Computed properties of Ba2Au6AlTl5 (Pm)

This crystal was derived from BaAu3In3 (Pmmn; itself a constructed crystal) by replacing 83.3% of the In by Tl in an ordered pattern, then replacing In by Al.

Method
r2SCAN: meta-GGA DFT (our DFT code), gave the structure
PBEsol: plane-wave DFT (our DFT code), relaxed for itself
PET-MAD-S 1.6: machine-learned potential, relaxed for itself
HISS: hybrid DFT (our DFT code), at the r2SCAN geometry

Computing times, on virtual CPUs of a shared AMD EPYC server
Method | k-points | One run
r2SCAN (our DFT code) | 7×4×4 | 2.1 min on 2 CPUs
r2SCAN (VASP) | 7×4×4 | not given
PBEsol (our DFT code) | 7×4×4 | 2.7 min on 1 CPU
r2SCAN+D4 (our DFT code) | 7×4×4 | 78 s on 2 CPUs
OFR2 (VASP) | 7×4×4 | not given
HSE06 (our DFT code) | 7×4×4 | 93 s on 12 CPUs
HISS (our DFT code) | 7×4×4 | 1.7 min on 12 CPUs
PET-MAD-S 1.6 | n/a | under 1 s on 1 CPU
One run is the wall time to compute the 14-atom cell from scratch, at fixed geometry with those k-points, plus any analysis of its bands, orbitals and charges, which differs between methods.

HISS tends to make a metal's bands too wide and its moments too large, so a GGA is often nearer to measurement. HISS is a doubly range-separated hybrid on PBE, with exact exchange only at middle range. The density of states is a broadened average over interpolated bands, and can be 20% or more from the value at the Fermi level itself.

Structure
The crystal is monoclinic, Pm (No. 6), with a = 8.083 Å, b = 4.693 Å, c = 9.409 Å, β = 91.7°. Its sites are Tl 1a (0.511, 0, 0.132), 1b (0.005, 1/2, 0.860), 1a (0.799, 0, 0.605), 1b (0.684, 1/2, 0.383), 1a (0.196, 0, 0.625); Al 1b (0.309, 1/2, 0.390); Ba 1a (0.000, 0, 0.236), 1b (0.499, 1/2, 0.775); Au 1a (0.462, 0, 0.437), 1b (0.027, 1/2, 0.520), 1a (0.772, 0, 0.907), 1b (0.740, 1/2, 0.081), 1a (0.236, 0, 0.928), 1b (0.261, 1/2, 0.121).

Properties
Property | r2SCAN | PBEsol | PET-MAD-S 1.6 | HISS
Formation energy (eV/atom) | −0.409 | −0.359 | −0.403 | n/a
Volume per atom (Å³) | 25.48 | 24.39 | 25.66 | n/a
Bulk modulus (GPa) | n/a | n/a | 46 | n/a
Density of states within 0.4 eV of E_F (states/eV per atom) | 0.37 | 0.39 | n/a | 0.32

It has no band gap in r2SCAN. It has none in HSE06 or HISS either.

Stability
At 0 K, PET-MAD-S 1.6 finds no imaginary vibration in a supercell of 56 atoms.